Relaxed structures: P63mc ZnO(10-10) on C2/m HgCdO2(11-1)

4 cells of ZnO(10-10) on 3 of HgCdO2(11-1), with [1-210] along [112]; the film is strained by +4.4% and −1.5% in the plane and −1.8% along its normal. The learned potential PET-MAD placed the film on the substrate, for up to three pairs of terminations. DFT then relaxed up to 6 Å on each side of the interface, with the rest of the substrate held and the rest of the film rigid, and the same atoms of each slab alone.

The interface (24 Cd, 24 Hg, 112 O and 64 Zn atoms), relaxed in r2SCAN+rVV10:
224
Lattice="-0.3448 6.6349 0 -10.416 0 0 0 0 56" pbc="T T F"
O -8.573 5.25 6.745
O -5.101 5.25 6.745
O -1.629 5.25 6.745
Hg -8.377 0.54 7.117
Hg -4.905 0.54 7.117
Hg -1.433 0.54 7.117
Cd -10.296 3.952 7.244
Cd -6.824 3.952 7.244
Cd -3.352 3.952 7.244
O -8.538 2.471 7.551
O -5.066 2.471 7.551
O -1.594 2.471 7.551
O -10.288 4.143 9.517
O -6.816 4.143 9.517
O -3.344 4.143 9.517
Cd -8.555 2.713 9.912
Cd -5.083 2.713 9.912
Cd -1.611 2.713 9.912
Hg -10.462 6.043 9.987
Hg -6.99 6.043 9.987
Hg -3.518 6.043 9.987
O -10.292 1.307 10.454
O -6.82 1.307 10.454
O -3.348 1.307 10.454
O -8.553 3.066 12.188
O -5.081 3.066 12.188
O -1.609 3.066 12.188
Cd -10.287 1.651 12.752
Cd -6.815 1.651 12.752
Cd -3.343 1.651 12.752
Hg -8.723 4.968 12.752
Hg -5.252 4.968 12.752
Hg -1.779 4.968 12.752
O -8.549 0.236 13.315
O -5.077 0.236 13.315
O -1.605 0.236 13.315
O -10.28 2.072 15.021
O -6.808 2.072 15.021
O -3.336 2.072 15.021
Cd -8.542 0.657 15.584
Cd -5.07 0.657 15.584
Cd -1.598 0.657 15.584
Hg -10.451 3.974 15.584
Hg -6.979 3.974 15.584
Hg -3.507 3.974 15.584
O -10.621 5.877 16.148
O -7.149 5.877 16.148
O -3.677 5.877 16.148
O -8.536 1.078 17.854
O -5.064 1.078 17.854
O -1.592 1.078 17.854
Hg -8.706 2.981 18.417
Hg -5.234 2.981 18.417
Hg -1.762 2.981 18.417
Cd -10.615 6.298 18.417
Cd -7.143 6.298 18.417
Cd -3.67 6.298 18.417
O -8.877 4.883 18.98
O -5.405 4.883 18.98
O -1.933 4.883 18.98
O -10.263 0.085 20.686
O -6.791 0.085 20.686
O -3.319 0.085 20.686
Hg -10.433 1.987 21.25
Hg -6.961 1.987 21.25
Hg -3.489 1.987 21.25
Cd -8.87 5.305 21.25
Cd -5.398 5.305 21.25
Cd -1.926 5.305 21.25
O -10.604 3.89 21.813
O -7.132 3.89 21.813
O -3.66 3.89 21.813
O -5.393 5.609 23.563
O -1.905 5.644 23.565
O -8.878 5.688 23.571
Hg -5.231 0.897 23.952
Hg -1.714 0.924 24.008
Cd -3.636 4.197 24.028
Cd -7.184 4.244 24.068
Cd -10.565 4.26 24.118
Hg -8.706 0.936 24.153
O -5.465 2.826 24.292
O -1.832 2.842 24.441
O -8.882 2.807 24.753
O -3.71 1.559 26.424
O -3.659 4.328 26.371
O -7.136 4.453 26.435
Cd -5.364 3.012 26.539
O -10.638 4.495 26.549
Hg -3.852 6.271 26.642
Cd -2.009 2.958 26.726
Hg -7.197 6.382 26.871
Hg -0.411 6.403 27.036
Cd -8.859 3.065 27.054
O -6.91 1.692 27.323
O -0.288 1.72 27.47
Zn -6.587 2.206 29.234
O -2.922 2.402 29.223
O -3.355 5.697 29.249
Zn -0.989 2.22 29.305
O -8.511 2.478 29.339
O -8.439 5.748 29.258
Zn -6.569 5.583 29.586
Zn -1.522 5.561 29.586
Zn -3.606 0.771 29.979
O -5.814 3.885 30.003
Zn -3.809 3.928 29.962
Zn -8.86 0.703 30.066
O -5.608 0.704 30.073
O -0.596 3.989 30.11
Zn -9.057 4.134 30.139
O -0.402 0.574 30.194
O -3.044 0.706 31.946
O -3.226 4.02 31.927
O -8.21 0.717 31.969
Zn -6.234 0.672 31.98
Zn -1.079 0.654 32.041
Zn -6.407 3.942 31.958
Zn -1.257 3.945 31.996
O -8.378 4.049 32.004
Zn -8.923 2.342 32.819
O -5.7 2.349 32.829
Zn -3.716 2.333 32.816
O -0.493 2.348 32.832
Zn -3.9 5.647 32.807
O -0.68 5.641 32.831
Zn -9.111 5.674 32.836
O -5.888 5.652 32.798
Zn -6.336 2.324 34.692
Zn -1.128 2.324 34.692
O -8.322 2.357 34.703
O -3.114 2.357 34.703
Zn -6.509 5.642 34.692
Zn -1.301 5.642 34.692
O -8.495 5.675 34.703
O -3.287 5.675 34.703
Zn -8.853 0.667 35.579
O -5.631 0.697 35.568
Zn -3.646 0.667 35.579
O -0.423 0.697 35.568
Zn -9.026 3.985 35.579
O -5.803 4.014 35.568
Zn -3.818 3.985 35.579
O -0.596 4.014 35.568
Zn -6.25 0.666 37.442
Zn -1.042 0.666 37.442
Zn -6.423 3.983 37.442
Zn -1.215 3.983 37.442
O -8.236 0.698 37.453
O -3.028 0.698 37.453
O -8.408 4.016 37.453
O -3.2 4.016 37.453
Zn -8.94 2.326 38.328
Zn -3.732 2.326 38.328
O -5.717 2.355 38.318
O -0.509 2.355 38.318
Zn -9.112 5.644 38.328
Zn -3.904 5.644 38.328
O -5.89 5.673 38.318
O -0.682 5.673 38.318
Zn -6.336 2.324 40.191
Zn -1.128 2.324 40.191
O -8.322 2.357 40.203
O -3.114 2.357 40.203
Zn -6.509 5.642 40.191
Zn -1.301 5.642 40.191
O -8.495 5.675 40.203
O -3.287 5.675 40.203
Zn -8.853 0.667 41.078
O -5.631 0.697 41.067
Zn -3.646 0.667 41.078
O -0.423 0.697 41.067
Zn -9.026 3.985 41.078
O -5.803 4.014 41.067
Zn -3.818 3.985 41.078
O -0.596 4.014 41.067
Zn -6.25 0.666 42.941
Zn -1.042 0.666 42.941
Zn -6.423 3.983 42.941
Zn -1.215 3.983 42.941
O -8.236 0.698 42.952
O -3.028 0.698 42.952
O -8.408 4.016 42.952
O -3.2 4.016 42.952
Zn -8.94 2.326 43.828
Zn -3.732 2.326 43.828
O -5.717 2.355 43.817
O -0.509 2.355 43.817
Zn -9.112 5.644 43.828
Zn -3.904 5.644 43.828
O -5.89 5.673 43.817
O -0.682 5.673 43.817
Zn -6.317 2.326 45.71
Zn -1.109 2.326 45.71
O -8.306 2.361 45.695
O -3.098 2.361 45.695
Zn -6.489 5.644 45.71
Zn -1.281 5.644 45.71
O -8.478 5.678 45.695
O -3.27 5.678 45.695
Zn -8.867 0.668 46.507
Zn -3.659 0.668 46.507
Zn -9.039 3.985 46.507
Zn -3.831 3.985 46.507
O -5.627 0.7 46.562
O -0.419 0.7 46.562
O -5.799 4.017 46.562
O -0.591 4.017 46.562
O -8.225 0.706 48.426
O -3.017 0.706 48.426
O -8.397 4.023 48.426
O -3.189 4.023 48.426
Zn -6.245 0.666 48.528
Zn -1.037 0.666 48.528
Zn -6.418 3.984 48.528
Zn -1.21 3.984 48.528
Zn -9.104 2.314 48.965
Zn -3.896 2.314 48.965
Zn -9.276 5.631 48.965
Zn -4.068 5.631 48.965
O -5.724 2.361 49.252
O -0.516 2.361 49.252
O -5.896 5.679 49.252
O -0.688 5.679 49.252

The strained slab of P63mc ZnO(10-10) alone (64 O and 64 Zn atoms), relaxed in r2SCAN+rVV10:
128
Lattice="-0.3448 6.6349 0 -10.416 0 0 0 0 33.6" pbc="T T F"
O -8.326 2.36 6.808
O -3.118 2.36 6.808
O -8.498 5.678 6.808
O -3.29 5.677 6.807
Zn -6.498 2.313 7.095
Zn -1.29 2.313 7.095
Zn -6.67 5.63 7.096
Zn -1.462 5.63 7.096
Zn -8.848 0.666 7.533
Zn -3.64 0.666 7.532
Zn -9.021 3.984 7.533
Zn -3.813 3.983 7.533
O -5.62 0.703 7.634
O -0.412 0.703 7.634
O -5.792 4.02 7.635
O -0.585 4.02 7.635
O -8.229 0.698 9.498
O -3.022 0.697 9.498
O -8.403 4.015 9.498
O -3.194 4.016 9.497
Zn -6.262 0.664 9.554
Zn -1.054 0.664 9.554
Zn -6.435 3.982 9.554
Zn -1.226 3.982 9.554
Zn -8.921 2.325 10.351
Zn -3.713 2.324 10.351
O -5.703 2.357 10.366
O -0.495 2.357 10.366
Zn -9.093 5.642 10.351
Zn -3.885 5.642 10.351
O -5.875 5.674 10.366
O -0.667 5.674 10.367
Zn -6.334 2.323 12.232
Zn -1.126 2.323 12.232
O -8.32 2.355 12.244
O -3.112 2.355 12.244
Zn -6.506 5.64 12.232
Zn -1.298 5.64 12.232
O -8.492 5.673 12.244
O -3.284 5.673 12.244
Zn -8.851 0.666 13.119
O -5.629 0.695 13.108
Zn -3.643 0.666 13.119
O -0.421 0.695 13.108
Zn -9.024 3.983 13.119
O -5.801 4.012 13.108
Zn -3.816 3.983 13.119
O -0.593 4.012 13.108
O -8.234 0.697 14.993
Zn -6.248 0.664 14.982
O -3.026 0.697 14.993
Zn -1.04 0.664 14.982
O -8.406 4.014 14.993
Zn -6.42 3.981 14.982
O -3.198 4.014 14.993
Zn -1.212 3.981 14.982
Zn -8.937 2.325 15.868
Zn -3.729 2.325 15.868
O -5.715 2.354 15.858
O -0.507 2.354 15.858
Zn -9.11 5.642 15.868
Zn -3.902 5.642 15.868
O -5.887 5.671 15.858
O -0.679 5.671 15.858
Zn -6.334 2.323 17.732
Zn -1.126 2.323 17.732
O -8.32 2.355 17.743
O -3.112 2.355 17.743
Zn -6.506 5.64 17.732
Zn -1.298 5.64 17.732
O -8.492 5.673 17.743
O -3.284 5.673 17.743
Zn -8.851 0.666 18.618
O -5.629 0.695 18.608
Zn -3.643 0.666 18.618
O -0.421 0.695 18.608
Zn -9.024 3.983 18.618
O -5.801 4.012 18.608
Zn -3.816 3.983 18.618
O -0.593 4.012 18.608
O -8.234 0.697 20.493
Zn -6.248 0.664 20.482
O -3.026 0.697 20.493
Zn -1.04 0.664 20.482
O -8.406 4.014 20.493
Zn -6.42 3.981 20.482
O -3.198 4.014 20.493
Zn -1.212 3.981 20.482
Zn -8.937 2.325 21.368
Zn -3.729 2.325 21.368
O -5.715 2.354 21.357
O -0.507 2.354 21.357
Zn -9.11 5.642 21.368
Zn -3.902 5.642 21.368
O -5.887 5.671 21.357
O -0.679 5.671 21.357
O -8.304 2.359 23.235
O -3.096 2.359 23.235
O -8.476 5.677 23.235
O -3.268 5.677 23.235
Zn -6.314 2.325 23.25
Zn -1.106 2.325 23.25
Zn -6.487 5.642 23.25
Zn -1.279 5.642 23.25
Zn -8.864 0.666 24.047
Zn -3.656 0.666 24.047
Zn -9.037 3.983 24.047
Zn -3.829 3.983 24.047
O -5.625 0.698 24.102
O -0.417 0.698 24.102
O -5.797 4.016 24.102
O -0.589 4.016 24.102
O -8.222 0.704 25.966
O -3.014 0.704 25.966
O -8.395 4.022 25.966
O -3.187 4.022 25.966
Zn -6.243 0.665 26.068
Zn -1.035 0.665 26.068
Zn -6.415 3.982 26.068
Zn -1.207 3.982 26.068
Zn -9.102 2.312 26.506
Zn -3.894 2.312 26.506
Zn -9.274 5.63 26.506
Zn -4.066 5.63 26.506
O -5.721 2.36 26.793
O -0.513 2.36 26.793
O -5.894 5.677 26.793
O -0.686 5.677 26.793
